Relaxed surfaces of ZnSiGa2N4 (I-42m)

Miller indices refer to the conventional cell with roughly a = 4.5 Å, c = 8.6 Å. A slab's termination, or an adsorbate's site, needn't be the most stable one. Unless it was free, the lattice is the bulk crystal's, which may come from another functional.

A (110) slab (8 Ga, 16 N, 4 Si and 4 Zn atoms), relaxed in r2SCAN with the first 16 atoms held:
32
Lattice="5.3471 0 0 -1.6047 5.1007 0 0 0 25.1823" pbc="T T F"
Zn 0 0 10.133
N 0.2 2.027 10.133
Si 1.871 2.55 10.133
N 1.869 4.301 10.133
N 2.708 1.936 11.544
Ga 2.674 0 11.715
Ga -0.802 2.55 11.715
N -0.768 4.487 11.886
Si 0 0 13.296
N -0.002 1.751 13.296
Zn 1.871 2.55 13.296
N 2.071 4.577 13.296
N -0.768 4.487 14.707
Ga 2.674 0 14.878
Ga -0.802 2.55 14.878
N 2.708 1.936 15.049
N 0.04 1.749 6.969
N 2.086 4.538 6.969
Zn 1.705 2.672 7.089
Si 5.163 0.135 7.241
N -0.727 4.457 8.335
Ga 2.676 0.015 8.509
Ga 4.531 2.544 8.509
N 2.714 1.932 8.725
Zn 5.344 0.002 16.537
N 0.208 2.008 16.478
Si 1.877 2.546 16.488
N 1.89 4.3 16.478
Ga 2.472 0.076 17.872
N 2.722 1.926 17.871
Ga 4.412 2.72 17.872
N -0.757 4.479 18.303

A (102) slab (14 Ga, 28 N, 7 Si and 7 Zn atoms), relaxed in r2SCAN:
56
Lattice="4.4734 0 0 0 12.4254 0 0 0 23.4782" pbc="T T F"
N 3.277 1.593 6.924
N 3.566 4.763 6.975
Ga 4.27 3.073 7.244
N 3.52 7.628 7.15
N 3.259 10.779 7.182
Zn 4.277 12.422 7.178
Ga 4.308 9.307 7.33
Si 4.297 6.17 7.384
Ga 2.268 1.477 8.541
Zn 2.25 4.563 8.577
N 1.069 6.202 8.551
Ga 2.24 7.722 8.629
N 1.27 9.364 8.571
Si 2.267 10.829 8.573
N 1.252 12.245 8.635
N 1.041 2.99 8.747
N 3.492 1.553 10.131
N 3.241 10.821 10.069
Si 0.032 2.972 10.196
N 3.505 4.424 10.233
Ga 0.024 6.078 10.247
Zn 0.014 9.231 10.208
Ga 0.025 12.321 10.16
N 3.268 7.586 10.297
N 1.018 2.992 11.642
Zn 2.272 1.381 11.739
Ga 2.269 4.459 11.743
N 1.28 6.152 11.701
Si 2.271 7.594 11.739
Ga 2.269 10.728 11.735
N 1.28 9.035 11.777
N 1.018 12.195 11.837
N 3.268 7.602 13.181
Ga 0.024 9.11 13.231
N 3.505 10.763 13.245
N 3.492 1.209 13.347
Ga 0.025 2.866 13.318
Zn 0.014 5.956 13.27
Si 0.032 12.216 13.282
N 3.241 4.367 13.41
N 1.041 12.198 14.732
N 1.252 2.943 14.843
Ga 2.24 7.466 14.849
Ga 2.268 1.285 14.937
Si 2.267 4.359 14.905
N 1.27 5.824 14.907
N 1.069 8.985 14.927
Zn 2.25 10.625 14.901
Ga 4.308 5.881 16.148
Si 4.297 9.017 16.094
Ga 4.27 12.114 16.234
Zn 4.277 2.765 16.3
N 3.259 4.409 16.296
N 3.52 7.56 16.328
N 3.566 10.424 16.503
N 3.277 1.17 16.554

A (101) slab (12 Ga, 24 N, 6 Si and 6 Zn atoms), relaxed in r2SCAN with the first 18 atoms held:
48
Lattice="5.3471 0 0 -1.6047 8.1265 0 0 0 25.8524" pbc="T T F"
Zn 3.476 0.862 10.941
Zn 0 4.925 10.941
N 2.639 2.612 11.563
N -0.837 6.675 11.563
Ga 0.802 2.093 11.933
Ga 2.674 6.156 11.933
N -0.2 3.653 12.519
N 1.671 7.716 12.519
Si 3.476 3.324 12.926
Si 0 7.387 12.926
N 0.768 0.744 13.334
N 2.639 4.808 13.334
Ga 4.278 0.492 13.919
Ga 0.802 4.555 13.919
N 3.478 2.225 14.289
N 0.002 6.288 14.289
Zn 1.605 1.723 14.912
Zn 3.476 5.787 14.912
Zn 5.104 0.029 7.319
N 4.529 1.76 7.543
N 1.044 5.898 7.507
Ga -0.542 5.327 8.114
Ga 2.816 1.406 8.213
N 3.554 6.748 8.543
N 1.666 2.777 8.569
Si 0.032 2.447 8.91
Si 1.819 6.458 8.871
N 4.496 3.912 9.338
N 1.044 8.009 9.359
Ga 2.643 3.722 9.917
Ga -0.786 7.766 9.969
N -0.01 1.352 10.32
N 1.868 5.44 10.324
N 0.757 3.477 15.517
N 2.659 7.519 15.541
Ga 0.811 7.083 15.862
Ga 4.306 2.904 15.958
N 3.261 4.491 16.457
N 1.391 0.441 16.554
Si 1.577 4.098 16.95
Si 5.052 0.143 16.971
N 4.175 1.553 17.306
N 0.724 5.651 17.282
Ga 4.242 5.547 17.639
Ga 2.364 1.655 17.747
N 1.576 3.172 18.319
N 3.52 7.133 18.33
Zn 1.82 6.468 18.555

A (112) slab (8 Ga, 16 N, 4 Si and 4 Zn atoms), relaxed in r2SCAN with the first 12 atoms held:
32
Lattice="5.3471 0 0 0 6.3263 0 0 0 23.956" pbc="T T F"
Zn 1.605 0 10.134
Ga 4.278 1.582 10.134
Si 1.605 3.163 10.134
Ga 4.278 4.745 10.134
N 1.607 3.163 11.885
N 4.244 1.41 12.071
N 4.244 4.916 12.071
N 1.405 0 12.161
Si 5.081 0 12.685
Ga 2.407 1.582 12.685
Zn 5.081 3.163 12.685
Ga 2.407 4.745 12.685
N 2.744 1.422 7.019
N 2.744 4.904 7.019
N 5.201 0 7.081
Zn 3.214 3.163 7.54
Si 3.543 0 7.562
Ga 1.015 1.332 7.629
Ga 1.015 4.995 7.629
N 3.498 0 9.372
N 0.752 1.777 9.49
N 0.752 4.55 9.49
N 3.275 3.163 9.649
N 2.308 1.658 14.534
N 2.308 4.668 14.534
N 5.137 0 14.586
Zn 3.227 0 14.937
N 4.586 3.163 14.864
Si 2.848 3.163 15.258
Ga 0.533 1.775 15.365
Ga 0.533 4.551 15.365
N 1.535 3.163 16.447
